Relaxed structures: P-3m1 Tm2O2S(0001) on R-3m Bi2Se3(0001)

4 cells of Tm2O2S(0001) on 3 of Bi2Se3(0001), with [2-1-10] along [10-10]; the film is strained by −3.1% and −3.1% in the plane and +2.5% along its normal. The learned potential PET-MAD placed the film on the substrate, for up to three pairs of terminations. DFT then relaxed up to 6 Å on each side of the interface, with the rest of the substrate held and the rest of the film rigid, and the same atoms of each slab alone.

The interface (18 Bi, 24 O, 12 S, 27 Se and 24 Tm atoms), relaxed in r2SCAN+rVV10:
105
Lattice="0 7.1838 0 -6.2213 -3.5919 0 0 0 61.44" pbc="T T F"
Se -6.213 -3.585 6.77
Se -4.139 0.007 6.77
Se -2.066 3.599 6.77
Bi -4.141 -2.388 8.309
Bi -6.215 1.204 8.309
Bi -2.067 1.204 8.309
Se -6.216 -1.194 10.245
Se -2.069 -1.194 10.245
Se -4.143 2.398 10.245
Bi -4.148 0 12.164
Bi 0 0 12.164
Bi -2.074 3.592 12.164
Se -4.148 -2.395 13.723
Se -2.074 1.197 13.723
Se 0 4.789 13.723
Se -2.074 -1.197 16.469
Se -4.148 2.395 16.469
Se 0 2.395 16.469
Bi -4.148 0 18.028
Bi 0 0 18.028
Bi -2.074 3.592 18.028
Se -4.148 -2.395 19.964
Se -2.074 1.197 19.964
Se 0 4.789 19.964
Bi -2.074 -1.197 21.899
Bi -4.148 2.395 21.899
Bi 0 2.395 21.899
Se -4.148 0 23.458
Se 0 0 23.458
Se -2.074 3.592 23.458
Se -4.148 -2.395 26.204
Se -2.074 1.197 26.204
Se 0 4.789 26.204
Bi -2.074 -1.197 27.763
Bi -4.148 2.395 27.763
Bi 0 2.395 27.763
Se -4.173 -0.006 29.701
Se -6.205 3.571 29.696
Se -2.068 3.616 29.691
Bi -4.152 -2.394 31.633
Bi -6.218 1.196 31.626
Bi -2.077 1.196 31.615
Se -2.09 -1.153 33.169
Se -4.116 2.376 33.172
Se -0.02 2.367 33.182
O -4.94 -0.365 36.068
O -1.854 1.411 36.056
O -4.975 3.222 36.083
O -1.835 4.976 36.089
Tm -5.999 -2.162 36.676
Tm -2.873 -0.39 36.682
Tm -5.988 1.414 36.719
Tm -2.891 3.199 36.702
S -3.922 -2.176 38.558
S -0.81 -0.376 38.56
S -3.914 1.408 38.562
S -0.81 3.204 38.562
Tm -4.956 -0.384 40.429
Tm -1.845 1.413 40.431
Tm -4.956 3.21 40.426
Tm -1.847 5.006 40.426
O -5.992 -2.179 41.032
O -2.883 -0.383 41.032
O -5.994 1.414 41.029
O -2.882 3.21 41.03
O -4.956 -0.383 42.711
O -1.846 1.413 42.711
O -4.956 3.209 42.711
O -1.846 5.005 42.711
Tm -5.993 -2.178 43.322
Tm -2.882 -0.382 43.322
Tm -5.993 1.414 43.322
Tm -2.882 3.209 43.322
S -3.918 -2.179 45.192
S -0.808 -0.384 45.192
S -3.918 1.412 45.192
S -0.808 3.208 45.192
Tm -4.955 -0.383 47.063
Tm -1.845 1.413 47.063
Tm -4.955 3.209 47.063
Tm -1.845 5.005 47.063
O -5.993 -2.179 47.674
O -2.882 -0.383 47.674
O -5.993 1.413 47.674
O -2.882 3.209 47.674
O -4.956 -0.383 49.347
O -1.846 1.413 49.347
O -4.956 3.209 49.347
O -1.846 5.005 49.347
Tm -5.995 -2.179 50.013
Tm -2.884 -0.383 50.013
Tm -5.995 1.413 50.013
Tm -2.884 3.209 50.013
S -3.919 -2.178 51.925
S -0.808 -0.382 51.925
S -3.919 1.414 51.925
S -0.808 3.21 51.925
Tm -4.956 -0.382 53.85
Tm -1.846 1.414 53.85
Tm -4.956 3.21 53.85
Tm -1.846 5.006 53.85
O -5.993 -2.178 54.527
O -2.882 -0.382 54.527
O -5.993 1.414 54.527
O -2.882 3.21 54.527

The strained slab of P-3m1 Tm2O2S(0001) alone (24 O, 12 S and 24 Tm atoms), relaxed in r2SCAN+rVV10:
60
Lattice="0 7.1838 0 -6.2213 -3.5919 0 0 0 32" pbc="T T F"
O -4.958 -0.382 6.897
O -1.847 1.414 6.897
O -4.958 3.21 6.897
O -1.847 5.006 6.897
Tm -5.995 -2.178 7.533
Tm -2.884 -0.382 7.533
Tm -5.995 1.414 7.533
Tm -2.884 3.21 7.533
S -3.921 -2.178 9.398
S -0.81 -0.382 9.398
S -3.921 1.414 9.398
S -0.81 3.21 9.398
Tm -4.958 -0.382 11.267
Tm -1.847 1.414 11.267
Tm -4.958 3.21 11.267
Tm -1.847 5.006 11.267
O -5.995 -2.178 11.87
O -2.884 -0.382 11.87
O -5.995 1.414 11.87
O -2.884 3.21 11.87
O -4.958 -0.382 13.55
O -1.847 1.414 13.55
O -4.958 3.21 13.55
O -1.847 5.006 13.55
Tm -5.994 -2.178 14.161
Tm -2.884 -0.382 14.161
Tm -5.994 1.414 14.161
Tm -2.884 3.21 14.161
S -3.92 -2.179 16.031
S -0.809 -0.383 16.031
S -3.92 1.413 16.031
S -0.809 3.209 16.031
Tm -4.957 -0.382 17.902
Tm -1.846 1.414 17.902
Tm -4.957 3.21 17.902
Tm -1.846 5.006 17.902
O -5.995 -2.178 18.513
O -2.884 -0.382 18.513
O -5.995 1.414 18.513
O -2.884 3.21 18.513
O -4.958 -0.382 20.186
O -1.847 1.414 20.186
O -4.958 3.21 20.186
O -1.847 5.006 20.186
Tm -5.997 -2.179 20.851
Tm -2.886 -0.383 20.851
Tm -5.997 1.413 20.851
Tm -2.886 3.209 20.851
S -3.92 -2.178 22.764
S -0.81 -0.382 22.764
S -3.92 1.414 22.764
S -0.81 3.21 22.764
Tm -4.958 -0.382 24.689
Tm -1.847 1.414 24.689
Tm -4.958 3.21 24.689
Tm -1.847 5.006 24.689
O -5.995 -2.177 25.366
O -2.884 -0.381 25.366
O -5.995 1.415 25.366
O -2.884 3.211 25.366
